Relaxed point defects in Lu2TiO5 (Cmcm)

Each is one defect in a periodic cell, named by the atoms that it adds and removes. Nearby atoms may have rearranged, and its site needn't be the most stable one. Unless it was free, the lattice is the bulk crystal's, which may come from another functional.

One O vacancy (Lu20O49Ti10, net moment 2 μB), relaxed in HSE06:
79
Lattice="0 0 -10.3096 0 10.7735 -10.3096 10.0089 -5.3867 0" pbc="T T T"
Lu 5.969 6.895 -19.901
O 10.008 4.945 -19.587
Ti 10.008 3.569 -18.036
O 2.014 8.348 -18.036
O 6.044 4.818 -16.723
O 10.008 4.945 -16.485
O 3.975 7.613 -16.402
O 10.008 2.257 -16.318
Lu 1.973 6.902 -16.153
Lu 5.969 6.895 -16.172
Lu 2.023 3.773 -14.749
Lu 6.022 3.819 -14.742
O 4.024 3.118 -14.554
Lu 10.008 3.824 -14.64
O 8.012 3.084 -14.473
O 1.995 8.47 -14.473
O 8.021 0.471 -14.195
O 1.985 5.857 -14.195
O 6.013 5.908 -14.194
Ti 4.024 1.829 -12.882
Ti 8.033 1.766 -12.882
O 10.008 2.25 -12.882
O 5.977 2.39 -12.882
O 2.084 2.459 -12.882
O 10.008 5.36 -12.882
Ti 1.973 7.153 -12.882
Ti 5.982 7.216 -12.882
O 4.03 7.777 -12.882
O 3.993 0.521 -11.57
O 8.021 0.471 -11.569
O 1.986 5.857 -11.569
O 6.013 5.908 -11.57
O 8.012 3.084 -11.291
O 1.995 8.47 -11.291
O 10.008 -2.5 -11.187
O 5.982 -2.269 -11.21
O 4.024 3.118 -11.21
Lu 10.008 3.824 -11.123
Lu 7.984 -1.614 -11.014
Lu 2.023 3.773 -11.014
Lu 6.022 3.819 -11.022
Lu 4.037 1.508 -9.592
Lu 8.034 1.515 -9.611
Lu 1.973 6.902 -9.611
Lu 10.008 -3.758 -9.404
O 6.031 2.227 -9.361
O 10.008 2.257 -9.445
O 3.975 7.613 -9.361
O 7.963 -3.157 -9.34
O 2.044 2.23 -9.34
O 3.963 -0.569 -9.041
O 7.96 -0.564 -9.045
O 2.046 4.823 -9.045
O 6.044 4.818 -9.041
O 5.984 -2.429 -7.727
O 10.008 -2.439 -7.727
Ti 3.892 -1.863 -7.727
Ti 7.836 -1.841 -7.727
O 4.022 2.957 -7.727
O 7.993 2.961 -7.727
Ti 2.17 3.545 -7.727
Ti 6.115 3.524 -7.727
O 3.963 -0.569 -6.413
O 7.96 -0.564 -6.409
O 2.046 4.823 -6.409
O 7.963 -3.157 -6.114
O 2.044 2.23 -6.114
O 6.031 2.227 -6.093
Lu 10.008 -3.758 -6.05
Lu 4.037 1.508 -5.862
Lu 8.034 1.515 -5.843
Lu 3.984 -1.568 -4.432
Lu 7.984 -1.614 -4.44
O 10.008 -2.5 -4.267
O 5.982 -2.269 -4.244
O 3.993 0.521 -3.884
Ti 10.008 -3.563 -2.572
O 7.922 -2.928 -2.572
Lu 3.984 -1.568 -0.712
